Relaxed structures from a DFT study of the reaction SiHCl3(g) → SiHCl2* + Cl* (dissociative adsorption) at the two atoms of one dimer (bare Ge and bare Ge) on otherwise H-covered Si(001)-2×1

They can include metastable forms and reference structures, such as a clean host or a free molecule. Learned potentials proposed many of the starting structures, and made any amorphous part.

A slab (Cl3Ge2H47Si111), relaxed in r2SCAN+rVV10 with the first 64 atoms held:
163
Lattice="15.3748 0 0 0 15.3748 0 0 0 27.5" pbc="T T F"
H 1.922 0.789 6
H 5.766 0.789 6
H 9.609 0.789 6
H 13.453 0.789 6
H 1.922 3.055 6
H 5.766 3.055 6
H 9.609 3.055 6
H 13.453 3.055 6
H 1.922 4.633 6
H 5.766 4.633 6
H 9.609 4.633 6
H 13.453 4.633 6
H 1.922 6.899 6
H 5.766 6.899 6
H 9.609 6.899 6
H 13.453 6.899 6
H 1.922 8.476 6
H 5.766 8.476 6
H 9.609 8.476 6
H 13.453 8.476 6
H 1.922 10.742 6
H 5.766 10.742 6
H 9.609 10.742 6
H 13.453 10.742 6
H 1.922 12.32 6
H 5.766 12.32 6
H 9.609 12.32 6
H 13.453 12.32 6
H 1.922 14.586 6
H 5.766 14.586 6
H 9.609 14.586 6
H 13.453 14.586 6
Si 1.922 1.922 6.968
Si 5.766 1.922 6.968
Si 9.609 1.922 6.968
Si 13.453 1.922 6.968
Si 1.922 5.766 6.968
Si 5.766 5.766 6.968
Si 9.609 5.766 6.968
Si 13.453 5.766 6.968
Si 1.922 9.609 6.968
Si 5.766 9.609 6.968
Si 9.609 9.609 6.968
Si 13.453 9.609 6.968
Si 1.922 13.453 6.968
Si 5.766 13.453 6.968
Si 9.609 13.453 6.968
Si 13.453 13.453 6.968
Si 0 1.922 8.327
Si 3.844 1.922 8.327
Si 7.687 1.922 8.327
Si 11.531 1.922 8.327
Si 0 5.766 8.327
Si 3.844 5.766 8.327
Si 7.687 5.766 8.327
Si 11.531 5.766 8.327
Si 0 9.609 8.327
Si 3.844 9.609 8.327
Si 7.687 9.609 8.327
Si 11.531 9.609 8.327
Si 0 13.453 8.327
Si 3.844 13.453 8.327
Si 7.687 13.453 8.327
Si 11.531 13.453 8.327
Si 3.877 0 9.685
Si 7.656 0 9.684
Si 11.567 0 9.683
Si 15.343 0 9.683
Si 3.872 3.843 9.682
Si 7.654 3.844 9.684
Si 11.563 3.844 9.686
Si 15.338 3.844 9.685
Si 3.874 7.687 9.684
Si 7.66 7.687 9.685
Si 11.568 7.687 9.686
Si 15.338 7.688 9.685
Si 3.872 11.532 9.682
Si 7.655 11.531 9.683
Si 11.567 11.531 9.683
Si 15.339 11.531 9.685
Si 1.923 0 10.958
Si 9.612 0.002 10.956
Si 1.919 3.844 10.958
Si 9.606 3.844 10.96
Si 1.92 7.687 10.958
Si 9.613 7.688 10.962
Si 1.92 11.531 10.958
Si 9.611 11.535 10.955
Si 5.767 0.001 11.126
Si 13.456 0 11.124
Si 5.762 3.837 11.12
Si 13.452 3.849 11.131
Si 5.768 7.687 11.119
Si 13.455 7.688 11.135
Si 5.762 11.537 11.119
Si 13.452 11.525 11.131
Si 1.922 1.922 12.274
Si 9.614 1.922 12.274
Si 1.917 5.765 12.274
Si 9.645 5.768 12.286
Si 1.919 9.609 12.275
Si 9.651 9.612 12.277
Si 1.922 13.452 12.274
Si 9.615 13.455 12.271
Si 5.767 1.922 12.531
Si 13.455 1.921 12.524
Si 5.75 5.762 12.514
Si 13.438 5.766 12.54
Si 5.752 9.611 12.513
Si 13.438 9.608 12.541
Si 5.765 13.453 12.528
Si 13.455 13.453 12.523
Si 7.777 5.702 13.748
Si 7.787 9.666 13.732
Si 0.109 1.922 13.767
Si 3.734 1.921 13.768
Si 7.802 1.917 13.769
Si 11.427 1.923 13.766
Si 0.104 5.767 13.767
Si 3.729 5.763 13.768
Si 11.426 5.824 13.813
Si 11.425 9.544 13.815
Si 0.105 9.607 13.766
Si 3.732 9.61 13.77
Si 0.11 13.452 13.767
Si 3.735 13.453 13.768
Si 7.801 13.459 13.762
Si 11.428 13.452 13.765
Ge 8.71 7.684 14.686
Si 0.718 -0.001 14.986
Si 3.126 0 14.987
Si 10.822 -0.001 14.984
Si 0.715 3.845 14.986
Si 3.123 3.842 14.988
Si 8.44 3.823 14.995
Si 10.848 3.857 14.976
Si 0.718 7.687 14.987
Si 3.127 7.686 14.988
Si 0.717 11.529 14.986
Si 3.125 11.532 14.989
Si 8.436 11.548 14.98
Si 10.845 11.516 14.972
Si 8.413 15.373 14.988
Ge 11.107 7.68 15.401
H 0.183 -0.001 16.38
H 3.663 0 16.38
H 11.355 -0.001 16.379
H 0.183 3.842 16.381
H 3.662 3.845 16.381
H 7.886 3.849 16.381
H 11.36 3.832 16.38
H 0.186 7.687 16.383
H 3.667 7.685 16.381
H 0.184 11.532 16.381
H 3.663 11.532 16.382
H 7.872 11.525 16.364
H 11.351 11.543 16.379
H 7.875 15.369 16.381
Cl 7.188 7.875 17.23
H 9.494 9.597 17.396
Si 8.594 8.913 18.327
Cl 9.606 7.596 19.477
Cl 7.611 10.254 19.484

A slab (Cl3Ge2H47Si111), relaxed in r2SCAN+rVV10 with the first 64 atoms held:
163
Lattice="15.3748 0 0 0 15.3748 0 0 0 27.5" pbc="T T F"
H 1.922 0.789 6
H 5.766 0.789 6
H 9.609 0.789 6
H 13.453 0.789 6
H 1.922 3.055 6
H 5.766 3.055 6
H 9.609 3.055 6
H 13.453 3.055 6
H 1.922 4.633 6
H 5.766 4.633 6
H 9.609 4.633 6
H 13.453 4.633 6
H 1.922 6.899 6
H 5.766 6.899 6
H 9.609 6.899 6
H 13.453 6.899 6
H 1.922 8.476 6
H 5.766 8.476 6
H 9.609 8.476 6
H 13.453 8.476 6
H 1.922 10.742 6
H 5.766 10.742 6
H 9.609 10.742 6
H 13.453 10.742 6
H 1.922 12.32 6
H 5.766 12.32 6
H 9.609 12.32 6
H 13.453 12.32 6
H 1.922 14.586 6
H 5.766 14.586 6
H 9.609 14.586 6
H 13.453 14.586 6
Si 1.922 1.922 6.968
Si 5.766 1.922 6.968
Si 9.609 1.922 6.968
Si 13.453 1.922 6.968
Si 1.922 5.766 6.968
Si 5.766 5.766 6.968
Si 9.609 5.766 6.968
Si 13.453 5.766 6.968
Si 1.922 9.609 6.968
Si 5.766 9.609 6.968
Si 9.609 9.609 6.968
Si 13.453 9.609 6.968
Si 1.922 13.453 6.968
Si 5.766 13.453 6.968
Si 9.609 13.453 6.968
Si 13.453 13.453 6.968
Si 0 1.922 8.327
Si 3.844 1.922 8.327
Si 7.687 1.922 8.327
Si 11.531 1.922 8.327
Si 0 5.766 8.327
Si 3.844 5.766 8.327
Si 7.687 5.766 8.327
Si 11.531 5.766 8.327
Si 0 9.609 8.327
Si 3.844 9.609 8.327
Si 7.687 9.609 8.327
Si 11.531 9.609 8.327
Si 0 13.453 8.327
Si 3.844 13.453 8.327
Si 7.687 13.453 8.327
Si 11.531 13.453 8.327
Si 3.877 -0.001 9.684
Si 7.655 0 9.683
Si 11.568 -0.001 9.68
Si 15.344 -0.001 9.681
Si 3.872 3.843 9.684
Si 7.652 3.845 9.685
Si 11.56 3.846 9.688
Si 15.338 3.845 9.686
Si 3.874 7.686 9.685
Si 7.658 7.686 9.687
Si 11.567 7.686 9.687
Si 15.34 7.687 9.686
Si 3.872 11.532 9.681
Si 7.654 11.531 9.682
Si 11.568 11.532 9.682
Si 15.339 11.531 9.684
Si 9.613 -0.001 10.951
Si 1.919 3.845 10.96
Si 9.602 3.848 10.964
Si 1.921 7.685 10.961
Si 9.611 7.687 10.964
Si 1.92 11.53 10.957
Si 9.612 11.538 10.95
Si 1.922 15.373 10.956
Si 5.767 -0.001 11.125
Si 5.761 3.84 11.124
Si 13.45 3.849 11.13
Si 5.767 7.683 11.123
Si 13.454 7.688 11.133
Si 5.762 11.537 11.118
Si 13.453 11.526 11.13
Si 13.457 15.372 11.12
Si 1.921 1.92 12.271
Si 9.618 1.918 12.267
Si 1.921 5.765 12.281
Si 9.64 5.772 12.298
Si 1.92 9.609 12.274
Si 9.656 9.616 12.27
Si 1.923 13.452 12.273
Si 9.616 13.455 12.27
Si 5.765 1.92 12.528
Si 13.455 1.918 12.518
Si 5.749 5.761 12.529
Si 13.436 5.768 12.539
Si 5.75 9.61 12.511
Si 13.44 9.609 12.538
Si 5.767 13.452 12.529
Si 13.456 13.452 12.523
Si 7.789 9.671 13.722
Si 0.107 1.918 13.762
Si 3.732 1.918 13.765
Si 7.804 1.906 13.755
Si 11.43 1.92 13.76
Si 7.772 5.702 13.777
Si 0.101 5.768 13.765
Si 3.728 5.764 13.785
Si 11.428 5.829 13.819
Si 0.105 9.608 13.764
Si 3.732 9.609 13.77
Si 11.428 9.55 13.811
Si 0.11 13.451 13.766
Si 3.735 13.452 13.768
Si 7.803 13.455 13.763
Si 11.428 13.45 13.763
Ge 8.732 7.7 14.673
Si 0.716 -0.001 14.985
Si 10.823 -0.001 14.981
Si 0.704 3.842 14.981
Si 3.109 3.833 14.987
Si 8.453 3.802 14.984
Si 10.856 3.854 14.972
Si 0.712 7.688 14.987
Si 3.121 7.692 14.994
Si 0.717 11.528 14.986
Si 3.126 11.531 14.988
Si 8.44 11.544 14.98
Si 10.847 11.516 14.974
Si 3.124 15.373 14.986
Si 8.415 15.37 14.985
Ge 11.112 7.693 15.405
H 0.181 0 16.379
H 3.661 0.001 16.38
H 7.874 0.001 16.377
H 11.357 0.001 16.376
H 0.173 3.837 16.376
H 3.623 3.81 16.387
H 7.918 3.778 16.375
H 11.358 3.824 16.379
H 0.177 7.689 16.38
H 3.651 7.711 16.389
H 0.183 11.53 16.381
H 3.666 11.528 16.381
H 7.881 11.515 16.364
H 11.353 11.543 16.379
Cl 7.281 8.484 17.36
Cl 5.743 5.567 17.467
H 8.597 5.946 17.669
Si 7.363 6.588 18.132
Cl 7.336 6.7 20.153
